Relaxed structures from a DFT study of Sn on Si's site at the Si core of the basal 30° Shockley partial in SiC (P63mc)

They can include metastable forms and reference structures, such as a clean host or a free molecule. Learned potentials proposed many of the starting structures, and made any amorphous part.

The defect in the dipole's cell (C448Si447Sn), relaxed in r2SCAN:
896
Lattice="19.1785 -20.1684 -0.681 18.2296 20.1684 0.7312 0 0 12.3107" pbc="T T T"
Si 11.869 0.266 0.045
Si 20.809 -2.2 0.127
C 15.394 -0.329 0.085
C 17.272 -17.955 0.194
Si 20.837 -17.332 0.196
C 20.888 -15.442 0.249
C 20.892 -5.354 0.237
Si 19.101 -4.728 0.226
C 19.045 -2.833 0.155
C 24.39 -2.808 0.16
Si 15.489 -2.218 0.191
Si 26.153 -2.153 0.163
C 15.554 -15.431 0.287
Si 19.115 -14.808 0.26
C 19.141 -12.912 0.29
C 24.502 -12.928 0.312
Si 15.587 -12.284 0.325
Si 20.926 -12.29 0.29
C 15.593 -10.4 0.324
C 20.931 -10.399 0.3
Si 17.37 -9.77 0.3
Si 22.713 -9.765 0.32
C 17.361 -7.878 0.282
C 22.704 -7.863 0.312
Si 15.582 -7.259 0.297
Si 20.916 -7.245 0.279
C 15.561 -5.374 0.27
C 26.264 -5.325 0.336
Si 13.781 -4.754 0.31
Si 24.458 -4.704 0.264
C 13.741 -2.861 0.274
Si 10.25 -2.317 0.336
C 13.807 -12.896 0.364
C 10.258 -10.386 0.427
C 26.287 -10.406 0.38
Si 12.037 -9.77 0.375
Si 28.071 -9.771 0.448
C 12.034 -7.889 0.355
Si 10.254 -7.283 0.417
Si 26.278 -7.227 0.379
C 10.25 -5.412 0.42
C 30.023 -2.87 0.448
C 28.065 -7.858 0.473
Si 8.48 -4.783 0.495
Si 29.912 -4.732 0.509
C 8.488 -2.905 0.535
C 31.688 -5.37 0.593
Si 8.668 0.248 0.591
C 3.223 -2.844 0.666
Si 5.001 -2.221 0.65
Si 31.779 -2.198 0.664
C 5.076 -0.327 0.748
C 31.882 -0.296 0.841
Si 3.328 0.313 0.777
Si 35.425 0.322 0.84
Si 30.161 0.396 0.915
C 3.427 2.203 0.874
Si 7.051 2.787 0.937
C 8.849 2.115 0.988
C 30.214 2.282 1.017
Si 33.742 2.848 0.964
C 7.091 4.684 0.994
Si 5.304 5.337 0.963
Si 7.112 7.858 1.038
Si 28.481 2.988 1.139
Si 10.699 5.296 1.12
Si 32.021 5.383 1.07
C 10.691 7.21 1.122
C 28.492 4.841 1.162
Si 26.709 5.428 1.24
C 26.708 7.304 1.231
Si 12.474 7.851 1.204
Si 28.488 7.91 1.172
C 12.466 9.752 1.214
Si 24.927 10.402 1.227
C 24.93 12.282 1.222
Si 12.48 12.912 1.245
C 24.997 2.255 1.316
C 12.498 4.683 1.257
C 23.182 4.755 1.321
Si 16.078 5.349 1.326
Si 21.404 5.374 1.341
C 16.054 7.245 1.282
C 21.384 7.265 1.308
Si 17.829 7.875 1.303
Si 23.154 7.899 1.283
C 17.82 9.764 1.291
C 23.15 9.778 1.265
Si 14.252 10.385 1.26
Si 19.599 10.399 1.291
C 14.26 12.283 1.281
C 19.607 12.292 1.299
Si 17.831 12.914 1.307
Si 23.16 12.91 1.269
C 17.857 14.804 1.339
C 23.176 14.792 1.3
Si 16.086 15.437 1.338
Si 21.413 15.431 1.337
Si 25.069 0.353 1.435
C 14.341 2.19 1.421
C 19.706 2.216 1.426
Si 12.525 2.786 1.353
Si 17.918 2.837 1.425
Si 23.222 2.866 1.37
C 17.866 4.726 1.357
C 16.14 17.333 1.401
Si 17.928 17.964 1.418
C 23.338 -0.298 1.524
Si 19.805 0.321 1.532
C 18.007 19.86 1.497
C 18.057 -0.321 1.572
Si 14.452 0.299 1.599
C 19.933 -17.958 1.721
Si 18.169 -17.327 1.741
C 16.391 -2.845 1.73
C 21.716 -2.823 1.69
Si 18.146 -2.209 1.683
Si 23.483 -2.184 1.68
C 12.663 -0.351 1.693
C 18.217 -15.438 1.794
Si 16.448 -14.802 1.825
Si 21.793 -14.815 1.797
C 21.819 -12.917 1.827
Si 18.253 -12.288 1.834
Si 23.606 -12.295 1.848
C 18.26 -10.4 1.838
Si 20.038 -9.768 1.836
C 14.695 -7.878 1.845
C 20.029 -7.872 1.821
Si 18.247 -7.252 1.814
C 18.223 -5.364 1.777
C 23.575 -5.337 1.813
Si 16.439 -4.738 1.79
Si 21.775 -4.719 1.77
C 26.998 -2.792 1.769
Si 12.828 -2.233 1.806
C 16.472 -12.91 1.855
Si 12.925 -12.269 1.914
C 12.928 -10.393 1.906
C 23.608 -10.399 1.865
Si 14.703 -9.768 1.866
Si 25.392 -9.764 1.91
C 25.384 -7.854 1.914
Si 12.914 -7.264 1.882
Si 23.594 -7.234 1.856
C 12.894 -5.377 1.866
Si 11.114 -4.756 1.942
Si 27.145 -4.689 1.886
C 11.067 -2.83 1.95
Si 9.365 -9.771 1.974
C 9.363 -7.896 1.961
Si 7.59 -7.274 2.021
Si 28.965 -7.218 2.03
C 7.599 -5.399 2.044
C 28.973 -5.295 2.045
Si 5.84 -4.749 2.105
Si 7.667 -2.258 2.116
Sn 29.006 -2.156 2.145
Si 32.585 -4.728 2.159
C 5.878 -2.855 2.163
C 32.633 -2.826 2.229
Si 2.352 -2.208 2.216
C 7.828 -0.366 2.194
Si 34.437 -2.202 2.267
C 2.423 -0.313 2.294
Si 0.67 0.32 2.317
Si 6.027 0.287 2.277
C 34.526 -0.305 2.369
Si 32.768 0.331 2.409
Si 27.623 0.602 2.361
C 6.127 2.175 2.444
Si 4.345 2.82 2.429
C 29.301 -0.098 2.492
C 32.847 2.223 2.499
C 4.395 4.713 2.486
Si 9.782 2.727 2.618
Si 31.099 2.878 2.571
C 9.792 4.645 2.624
C 31.129 4.763 2.617
Si 8.002 5.308 2.558
C 8.008 7.22 2.582
C 27.609 2.409 2.707
Si 29.372 5.428 2.695
C 29.378 7.303 2.704
Si 9.793 7.848 2.65
C 9.787 9.753 2.677
Si 11.569 10.391 2.743
Si 25.843 2.936 2.825
C 25.822 4.805 2.798
Si 13.396 5.328 2.798
Si 24.051 5.404 2.844
C 13.377 7.23 2.758
C 18.722 7.255 2.849
C 24.042 7.288 2.82
Si 15.156 7.864 2.809
Si 20.494 7.885 2.845
Si 25.817 7.908 2.777
C 15.147 9.755 2.805
C 20.487 9.771 2.829
C 25.816 9.781 2.758
Si 16.928 10.393 2.828
Si 22.263 10.404 2.809
C 11.569 12.3 2.77
C 16.936 12.29 2.842
C 22.27 12.292 2.81
Si 15.157 12.912 2.83
Si 20.498 12.915 2.838
C 11.608 2.136 2.895
C 22.356 2.231 2.929
Si 15.24 2.824 2.948
C 15.192 4.713 2.866
C 20.527 4.737 2.892
Si 18.746 5.361 2.889
C 15.184 14.806 2.862
C 20.52 14.802 2.87
Si 18.753 15.436 2.888
C 18.8 17.33 2.946
C 26.052 -0.243 2.991
Si 22.443 0.336 3.045
C 17.038 2.206 2.974
Si 20.576 2.848 2.951
C 15.403 -0.333 3.13
C 20.696 -0.311 3.091
Si 17.149 0.311 3.087
C 19.044 -2.833 3.237
Si 20.806 -2.198 3.211
C 17.273 -17.955 3.271
Si 20.838 -17.333 3.272
C 20.889 -15.442 3.326
Si 19.115 -14.808 3.337
C 15.562 -5.374 3.344
C 20.892 -5.354 3.318
Si 19.101 -4.728 3.305
C 13.742 -2.865 3.331
C 24.407 -2.789 3.268
Si 15.49 -2.221 3.256
Si 26.177 -2.123 3.275
Si 11.792 0.255 3.294
C 15.555 -15.43 3.364
C 13.808 -12.897 3.443
C 19.142 -12.913 3.368
C 24.5 -12.925 3.389
Si 15.587 -12.284 3.401
Si 20.926 -12.29 3.367
C 15.593 -10.4 3.399
C 20.931 -10.399 3.378
Si 17.37 -9.77 3.377
Si 22.713 -9.765 3.398
C 12.034 -7.889 3.432
C 17.362 -7.878 3.358
C 22.703 -7.864 3.391
Si 15.583 -7.259 3.374
Si 20.916 -7.245 3.358
C 26.269 -5.315 3.433
Si 13.782 -4.756 3.382
Si 24.465 -4.694 3.353
C 10.257 -10.385 3.505
C 26.288 -10.405 3.459
Si 12.037 -9.771 3.451
Si 28.071 -9.77 3.524
C 28.066 -7.856 3.55
Si 10.253 -7.284 3.485
Si 26.279 -7.221 3.466
C 10.248 -5.414 3.491
Si 8.477 -4.789 3.584
C 8.475 -2.916 3.645
Si 10.229 -2.315 3.596
C 31.686 -5.364 3.676
Si 29.914 -4.716 3.652
C 3.224 -2.844 3.737
Si 5.002 -2.221 3.719
C 30.037 -2.851 3.85
Si 31.79 -2.188 3.81
C 5.085 -0.326 3.792
Si 3.332 0.312 3.834
Si 8.595 0.263 3.84
C 31.875 -0.287 3.949
Si 35.428 0.322 3.919
C 3.429 2.202 3.948
Si 30.13 0.399 4.046
Si 7.037 2.803 4.022
Si 33.743 2.849 4.043
Si 5.301 5.343 4.041
C 8.813 2.139 4.084
C 30.217 2.275 4.128
C 7.083 4.695 4.074
Si 32.022 5.383 4.15
Si 7.112 7.859 4.116
C 10.219 -0.506 4.159
Si 28.476 2.944 4.233
C 28.487 4.816 4.248
Si 10.701 5.296 4.195
C 10.691 7.21 4.198
C 12.504 4.688 4.328
Si 26.712 5.423 4.319
C 26.71 7.301 4.309
Si 12.474 7.851 4.281
Si 28.488 7.912 4.251
C 12.466 9.752 4.291
C 23.151 9.779 4.343
Si 14.252 10.386 4.338
Si 24.927 10.403 4.304
C 24.931 12.284 4.299
Si 12.479 12.915 4.325
Si 23.16 12.91 4.345
C 24.997 2.266 4.39
Si 12.538 2.796 4.424
Si 23.223 2.868 4.446
C 17.865 4.725 4.435
C 23.181 4.757 4.399
Si 16.077 5.348 4.404
Si 21.404 5.375 4.419
C 16.053 7.244 4.36
C 21.384 7.266 4.386
Si 17.829 7.875 4.381
Si 23.154 7.9 4.361
C 17.82 9.764 4.369
Si 19.599 10.399 4.369
C 14.259 12.285 4.359
C 19.606 12.292 4.377
Si 17.831 12.914 4.386
C 17.857 14.804 4.417
C 23.177 14.793 4.373
Si 16.087 15.437 4.417
Si 21.413 15.432 4.412
Si 25.11 0.373 4.498
C 14.358 2.191 4.493
C 19.703 2.216 4.505
Si 17.915 2.836 4.504
C 16.139 17.333 4.479
Si 17.928 17.964 4.495
C 23.359 -0.286 4.587
Si 19.795 0.321 4.613
C 18.008 19.86 4.576
C 12.848 -0.366 4.749
C 18.039 -0.319 4.653
Si 14.537 0.298 4.661
C 19.936 -17.959 4.798
Si 18.171 -17.328 4.819
Si 21.777 -4.717 4.849
C 16.38 -2.841 4.809
C 21.719 -2.82 4.771
Si 18.139 -2.208 4.762
Si 23.485 -2.172 4.765
C 18.218 -15.438 4.872
Si 16.449 -14.803 4.904
Si 21.79 -14.811 4.875
C 16.472 -12.909 4.933
C 21.817 -12.914 4.905
Si 18.253 -12.288 4.912
Si 23.606 -12.295 4.927
C 18.259 -10.4 4.916
C 23.609 -10.399 4.944
Si 14.708 -9.774 4.944
Si 20.038 -9.768 4.913
C 14.705 -7.891 4.923
C 20.028 -7.872 4.899
Si 18.245 -7.252 4.892
Si 23.594 -7.233 4.933
C 12.928 -5.417 4.943
C 18.219 -5.363 4.856
C 23.575 -5.338 4.891
Si 16.434 -4.736 4.869
C 27.204 -2.734 4.879
Si 12.873 -2.26 4.88
Si 12.926 -12.269 4.992
C 12.929 -10.392 4.984
Si 25.392 -9.764 4.989
C 9.366 -7.888 5.04
C 25.384 -7.854 4.995
Si 12.93 -7.284 4.96
Si 11.154 -4.836 5.017
Si 27.189 -4.664 4.972
C 11.167 -3.007 5.019
Si 9.366 -9.768 5.053
Si 7.589 -7.276 5.101
Si 28.963 -7.234 5.112
C 7.591 -5.404 5.125
C 28.97 -5.336 5.134
Si 5.83 -4.755 5.183
Si 32.595 -4.725 5.241
C 5.846 -2.869 5.242
Si 7.604 -2.25 5.198
C 32.673 -2.829 5.326
Si 2.359 -2.208 5.293
Si 29.045 -2.15 5.266
C 7.616 -0.357 5.295
Si 34.455 -2.2 5.355
C 2.442 -0.313 5.37
C 34.538 -0.304 5.448
Si 0.679 0.318 5.395
Si 5.93 0.304 5.368
C 29.174 -0.257 5.532
Si 32.786 0.335 5.483
C 6.102 2.189 5.524
Si 4.335 2.832 5.509
C 32.855 2.227 5.58
C 4.389 4.72 5.564
Si 8.004 5.309 5.634
Si 9.801 2.74 5.686
Si 31.105 2.882 5.654
C 9.798 4.652 5.7
C 31.132 4.766 5.698
C 8.009 7.22 5.66
Si 9.794 7.847 5.728
C 27.593 2.376 5.78
Si 29.374 5.429 5.767
C 13.375 7.228 5.837
C 29.379 7.304 5.779
C 9.788 9.753 5.754
C 25.817 9.782 5.836
Si 11.571 10.389 5.821
C 11.571 12.296 5.848
C 10.245 -0.515 5.898
Si 25.838 2.931 5.9
C 15.19 4.713 5.947
C 25.823 4.801 5.878
Si 13.394 5.325 5.879
Si 24.051 5.403 5.922
C 18.723 7.255 5.926
C 24.043 7.287 5.898
Si 15.155 7.864 5.887
Si 20.495 7.885 5.923
Si 25.818 7.908 5.854
C 15.146 9.756 5.883
C 20.488 9.771 5.907
Si 16.928 10.392 5.906
Si 22.264 10.404 5.887
C 16.936 12.289 5.92
C 22.271 12.293 5.888
Si 15.158 12.912 5.908
Si 20.499 12.916 5.916
C 15.188 14.803 5.941
C 20.522 14.803 5.947
C 25.95 -0.284 6.043
C 11.639 2.154 5.954
C 22.359 2.232 6.007
Si 15.236 2.823 6.029
Si 20.578 2.848 6.028
C 20.528 4.737 5.97
Si 18.746 5.361 5.966
Si 18.755 15.436 5.966
C 18.804 17.331 6.024
Si 22.454 0.338 6.113
Si 27.594 0.557 6.145
C 17.035 2.207 6.056
C 15.394 -0.329 6.241
C 20.704 -0.31 6.164
Si 11.869 0.266 6.201
Si 17.144 0.312 6.184
C 19.045 -2.833 6.313
C 24.428 -2.8 6.333
Si 15.489 -2.218 6.347
Si 20.808 -2.198 6.287
Si 26.209 -2.139 6.339
C 17.275 -17.955 6.351
Si 20.837 -17.332 6.351
C 15.556 -15.43 6.444
C 20.889 -15.442 6.404
Si 19.115 -14.808 6.415
C 19.142 -12.912 6.445
Si 20.926 -12.29 6.445
C 17.361 -7.878 6.437
Si 20.916 -7.245 6.436
C 15.561 -5.374 6.425
C 20.892 -5.354 6.394
Si 19.101 -4.728 6.382
Si 24.47 -4.698 6.427
C 13.74 -2.861 6.429
C 13.808 -12.897 6.522
C 24.502 -12.928 6.467
Si 15.587 -12.284 6.481
C 15.593 -10.4 6.48
C 20.931 -10.399 6.455
C 26.287 -10.408 6.536
Si 12.037 -9.77 6.531
Si 17.369 -9.77 6.456
Si 22.713 -9.764 6.476
C 12.033 -7.889 6.511
C 22.703 -7.863 6.468
Si 15.582 -7.259 6.452
Si 26.283 -7.215 6.542
C 26.278 -5.302 6.506
Si 13.781 -4.754 6.465
Si 10.25 -2.317 6.491
C 10.258 -10.387 6.583
Si 28.07 -9.773 6.604
C 28.064 -7.863 6.63
Si 10.253 -7.283 6.572
C 10.25 -5.411 6.576
Si 8.48 -4.783 6.65
Si 29.897 -4.701 6.702
C 8.487 -2.905 6.69
Si 8.668 0.248 6.746
C 31.677 -5.351 6.752
C 3.224 -2.844 6.821
C 29.949 -2.803 6.787
Si 5.001 -2.221 6.805
Si 31.766 -2.191 6.855
C 5.076 -0.327 6.903
Si 3.328 0.313 6.933
C 31.887 -0.295 7.001
Si 35.429 0.323 6.998
C 3.427 2.203 7.029
Si 30.149 0.35 7.08
C 8.849 2.115 7.143
Si 7.051 2.787 7.092
Si 33.745 2.849 7.122
C 7.091 4.684 7.149
Si 5.304 5.337 7.118
C 30.207 2.249 7.188
Si 32.022 5.383 7.229
Si 7.112 7.857 7.193
Si 28.482 2.975 7.301
C 28.492 4.831 7.32
Si 10.699 5.296 7.276
C 10.691 7.21 7.277
Si 28.489 7.909 7.329
C 12.498 4.683 7.412
Si 26.711 5.423 7.396
C 16.054 7.245 7.438
C 26.709 7.3 7.387
Si 12.474 7.851 7.359
Si 23.155 7.898 7.439
C 12.466 9.751 7.369
C 17.82 9.765 7.447
C 23.151 9.777 7.42
Si 14.25 10.388 7.416
Si 19.599 10.399 7.447
Si 24.927 10.401 7.383
C 14.255 12.289 7.436
C 24.93 12.282 7.378
Si 12.474 12.921 7.402
Si 23.161 12.91 7.424
C 24.999 2.253 7.47
Si 12.525 2.786 7.508
Si 23.223 2.866 7.526
C 17.866 4.726 7.512
C 23.183 4.754 7.477
Si 16.078 5.349 7.482
Si 21.405 5.373 7.497
C 21.385 7.265 7.464
Si 17.829 7.876 7.458
C 19.607 12.292 7.454
Si 17.831 12.914 7.463
C 17.859 14.804 7.495
C 23.177 14.792 7.455
Si 16.089 15.437 7.496
Si 21.414 15.431 7.492
Si 25.073 0.352 7.589
C 14.341 2.19 7.576
C 19.705 2.217 7.582
Si 17.917 2.838 7.581
C 16.15 17.333 7.563
Si 17.934 17.964 7.576
C 18.056 -0.32 7.728
C 23.341 -0.297 7.678
Si 19.803 0.322 7.688
C 18.01 19.86 7.654
C 21.725 -2.822 7.845
Si 18.144 -2.209 7.838
Si 23.497 -2.182 7.838
C 12.663 -0.351 7.848
Si 14.452 0.299 7.754
C 19.935 -17.958 7.877
Si 18.171 -17.327 7.897
C 18.218 -15.437 7.95
C 18.222 -5.364 7.932
Si 16.439 -4.738 7.946
Si 21.778 -4.718 7.925
C 16.389 -2.845 7.885
Si 16.45 -14.802 7.981
Si 21.794 -14.815 7.952
C 16.473 -12.91 8.01
C 21.819 -12.917 7.982
Si 18.253 -12.288 7.989
Si 23.606 -12.296 8.003
C 18.26 -10.401 7.993
C 23.609 -10.399 8.02
Si 14.703 -9.768 8.021
Si 20.038 -9.768 7.991
C 14.694 -7.878 8
C 20.028 -7.873 7.976
Si 12.913 -7.264 8.037
Si 18.246 -7.252 7.969
Si 23.594 -7.233 8.011
C 12.894 -5.377 8.021
C 23.577 -5.337 7.967
C 27.206 -2.722 7.961
Si 12.827 -2.233 7.961
Si 12.925 -12.269 8.069
C 12.928 -10.393 8.061
Si 9.365 -9.771 8.13
Si 25.392 -9.764 8.065
C 9.363 -7.896 8.116
C 25.384 -7.852 8.069
Si 11.114 -4.756 8.098
Si 27.189 -4.658 8.051
C 11.067 -2.83 8.105
Si 7.59 -7.274 8.177
Si 28.964 -7.23 8.185
C 7.599 -5.399 8.2
C 28.973 -5.325 8.202
Si 5.84 -4.749 8.26
Si 32.587 -4.723 8.315
C 5.878 -2.855 8.318
Si 7.667 -2.258 8.272
Si 29.054 -2.157 8.3
C 7.828 -0.367 8.35
C 32.645 -2.826 8.388
Si 2.355 -2.208 8.372
Si 34.443 -2.201 8.425
C 2.424 -0.313 8.45
Si 6.027 0.287 8.432
C 34.527 -0.305 8.525
Si 0.673 0.32 8.473
Si 27.635 0.552 8.506
C 29.274 -0.289 8.621
Si 32.768 0.331 8.565
C 6.127 2.175 8.599
Si 4.346 2.82 8.585
C 4.395 4.712 8.642
C 32.849 2.222 8.656
Si 31.096 2.866 8.727
Si 8.002 5.308 8.713
C 8.009 7.219 8.737
Si 9.782 2.727 8.774
C 9.792 4.645 8.779
C 31.129 4.756 8.773
Si 9.794 7.846 8.805
C 9.788 9.751 8.831
C 27.62 2.371 8.863
Si 29.372 5.422 8.851
C 13.377 7.229 8.914
C 29.378 7.3 8.859
Si 25.819 7.906 8.932
C 25.816 9.779 8.913
Si 11.57 10.39 8.899
C 11.57 12.298 8.925
Si 25.852 2.919 8.98
C 15.192 4.713 9.021
C 20.528 4.737 9.048
C 25.828 4.793 8.953
Si 13.396 5.328 8.953
Si 18.746 5.361 9.044
Si 24.055 5.398 9
C 18.722 7.255 9.004
C 24.044 7.283 8.975
Si 15.156 7.865 8.964
Si 20.495 7.885 9
C 15.146 9.758 8.96
C 20.488 9.77 8.984
Si 16.927 10.393 8.983
Si 22.264 10.403 8.964
C 16.935 12.29 8.997
C 22.27 12.291 8.966
Si 15.156 12.914 8.985
Si 20.499 12.915 8.994
C 15.184 14.807 9.017
C 20.522 14.801 9.025
Si 18.756 15.435 9.043
C 26.052 -0.248 9.143
C 11.608 2.136 9.05
C 17.037 2.206 9.129
C 22.356 2.231 9.084
Si 15.239 2.824 9.104
Si 20.576 2.848 9.106
C 18.806 17.329 9.102
C 20.696 -0.311 9.244
Si 17.148 0.311 9.242
Si 22.442 0.336 9.197
C 15.403 -0.333 9.285
C 17.274 -17.954 9.426
Si 20.839 -17.332 9.427
C 19.043 -2.834 9.389
C 24.442 -2.789 9.409
Si 15.489 -2.221 9.412
Si 20.806 -2.199 9.361
Si 26.232 -2.121 9.424
Si 11.792 0.255 9.449
C 15.556 -15.43 9.519
C 20.89 -15.442 9.482
Si 19.116 -14.808 9.493
C 19.142 -12.913 9.523
C 24.499 -12.926 9.545
Si 20.926 -12.29 9.523
C 20.931 -10.399 9.533
Si 17.37 -9.77 9.533
C 17.361 -7.878 9.513
C 22.702 -7.866 9.544
Si 15.582 -7.259 9.529
Si 20.915 -7.246 9.512
C 15.562 -5.374 9.499
C 20.89 -5.355 9.47
Si 13.782 -4.756 9.538
Si 19.1 -4.729 9.459
Si 24.474 -4.693 9.502
C 13.741 -2.866 9.486
C 13.809 -12.896 9.596
Si 15.587 -12.284 9.556
C 15.593 -10.4 9.554
C 26.287 -10.409 9.612
Si 12.037 -9.77 9.607
Si 22.712 -9.766 9.552
C 12.034 -7.889 9.588
Si 10.253 -7.284 9.64
Si 26.282 -7.218 9.616
C 10.248 -5.414 9.646
C 26.278 -5.305 9.579
C 10.257 -10.385 9.66
Si 28.07 -9.774 9.679
C 28.063 -7.865 9.702
Si 8.477 -4.789 9.739
C 31.675 -5.352 9.828
Si 29.893 -4.705 9.772
C 8.475 -2.916 9.801
C 29.939 -2.807 9.824
Si 10.229 -2.315 9.752
C 3.225 -2.844 9.894
Si 5.003 -2.221 9.875
Si 31.757 -2.19 9.929
C 5.085 -0.326 9.947
Si 3.332 0.312 9.99
Si 8.595 0.263 9.995
C 31.863 -0.293 10.094
Si 35.429 0.323 10.074
C 3.43 2.202 10.104
Si 30.104 0.355 10.172
C 8.813 2.139 10.24
Si 7.037 2.802 10.177
Si 33.745 2.85 10.196
C 7.083 4.694 10.229
Si 5.3 5.342 10.197
C 10.219 -0.506 10.314
C 30.208 2.245 10.27
Si 32.023 5.384 10.301
Si 7.111 7.856 10.27
Si 28.476 2.929 10.387
C 28.488 4.806 10.402
Si 10.701 5.296 10.35
C 10.692 7.21 10.353
Si 12.474 7.85 10.436
Si 28.488 7.911 10.405
C 12.466 9.751 10.446
C 24.997 2.262 10.545
C 12.504 4.688 10.483
Si 26.713 5.417 10.474
C 16.053 7.244 10.515
C 21.385 7.266 10.541
C 26.711 7.297 10.465
Si 17.829 7.875 10.536
Si 23.155 7.898 10.516
C 17.82 9.764 10.524
C 23.151 9.778 10.498
Si 14.25 10.388 10.493
Si 19.599 10.399 10.524
Si 24.928 10.402 10.459
C 14.255 12.289 10.514
C 19.607 12.292 10.532
C 24.931 12.283 10.454
Si 12.474 12.92 10.479
Si 17.831 12.914 10.541
Si 23.161 12.91 10.5
C 23.177 14.793 10.528
Si 25.108 0.369 10.649
C 14.358 2.191 10.648
Si 12.538 2.796 10.579
Si 23.224 2.866 10.601
C 17.865 4.725 10.59
C 23.182 4.755 10.554
Si 16.077 5.348 10.559
Si 21.405 5.374 10.574
C 17.859 14.803 10.572
Si 16.089 15.437 10.571
Si 21.414 15.432 10.567
C 16.149 17.333 10.631
Si 17.933 17.964 10.65
C 23.357 -0.29 10.737
C 19.703 2.216 10.66
Si 17.915 2.835 10.659
C 18.009 19.86 10.731
C 18.039 -0.319 10.808
Si 14.537 0.298 10.816
Si 19.795 0.32 10.766
C 21.718 -2.822 10.915
Si 18.139 -2.208 10.916
Si 23.484 -2.177 10.902
C 12.847 -0.366 10.905
C 19.936 -17.959 10.954
Si 18.171 -17.328 10.974
C 18.218 -15.438 11.027
Si 21.79 -14.812 11.031
Si 18.245 -7.252 11.047
C 18.219 -5.363 11.01
C 23.574 -5.342 11.037
Si 16.434 -4.736 11.024
Si 21.776 -4.718 10.999
C 16.38 -2.841 10.964
C 27.192 -2.737 11.042
Si 12.873 -2.26 11.035
Si 16.449 -14.802 11.058
C 16.472 -12.909 11.088
C 21.817 -12.915 11.06
Si 12.926 -12.268 11.146
Si 18.253 -12.288 11.067
Si 23.606 -12.296 11.082
C 12.929 -10.392 11.139
C 18.259 -10.4 11.071
C 23.608 -10.4 11.099
Si 14.708 -9.774 11.099
Si 20.038 -9.768 11.069
Si 25.392 -9.767 11.14
C 14.706 -7.891 11.078
C 20.028 -7.872 11.054
C 25.383 -7.858 11.142
Si 12.93 -7.284 11.115
Si 23.594 -7.236 11.084
C 12.928 -5.417 11.098
Si 27.185 -4.669 11.127
Si 9.366 -9.768 11.208
C 9.366 -7.888 11.195
Si 11.154 -4.836 11.172
C 11.167 -3.007 11.174
Si 7.589 -7.276 11.256
Si 28.962 -7.238 11.257
C 7.591 -5.404 11.28
C 28.969 -5.342 11.268
Si 5.831 -4.755 11.338
Si 29.033 -2.156 11.338
Si 32.593 -4.728 11.389
C 5.846 -2.869 11.398
C 32.669 -2.831 11.446
Si 7.604 -2.25 11.354
Si 2.359 -2.208 11.449
Si 34.452 -2.201 11.493
C 7.616 -0.357 11.45
C 2.442 -0.313 11.526
Si 5.931 0.304 11.523
C 34.533 -0.305 11.598
Si 0.679 0.318 11.55
Si 32.779 0.334 11.63
C 29.165 -0.265 11.69
C 6.103 2.189 11.68
C 32.853 2.225 11.73
Si 4.335 2.832 11.665
C 4.389 4.72 11.72
Si 9.801 2.74 11.841
Si 31.105 2.884 11.792
C 31.133 4.767 11.843
Si 8.004 5.309 11.79
C 8.009 7.22 11.815
C 27.592 2.371 11.937
C 9.798 4.652 11.856
Si 29.375 5.43 11.918
C 29.379 7.304 11.932
Si 9.794 7.846 11.883
C 9.787 9.752 11.909
C 25.823 4.8 12.033
Si 13.394 5.325 12.034
C 13.375 7.228 11.992
Si 15.155 7.863 12.042
Si 25.818 7.908 12.008
C 15.146 9.756 12.037
C 25.817 9.782 11.99
Si 11.571 10.388 11.976
Si 22.264 10.404 12.041
C 11.571 12.294 12.002
C 22.271 12.293 12.043
C 10.245 -0.515 12.053
C 11.639 2.154 12.11
Si 25.837 2.929 12.055
C 15.19 4.712 12.102
C 20.529 4.736 12.124
Si 18.747 5.361 12.121
Si 24.051 5.402 12.077
C 18.723 7.255 12.081
C 24.043 7.286 12.053
Si 20.495 7.885 12.078
C 20.488 9.771 12.062
Si 16.928 10.392 12.061
C 16.936 12.288 12.074
Si 15.158 12.911 12.062
Si 20.499 12.916 12.071
C 15.187 14.803 12.093
C 20.522 14.803 12.103
Si 18.755 15.436 12.121
C 25.938 -0.289 12.198
C 17.035 2.206 12.211
C 22.359 2.23 12.161
Si 15.236 2.823 12.184
Si 20.578 2.847 12.183
C 18.804 17.331 12.18
C 20.704 -0.311 12.318
Si 17.144 0.312 12.34
Si 22.454 0.335 12.265
Si 27.584 0.548 12.305
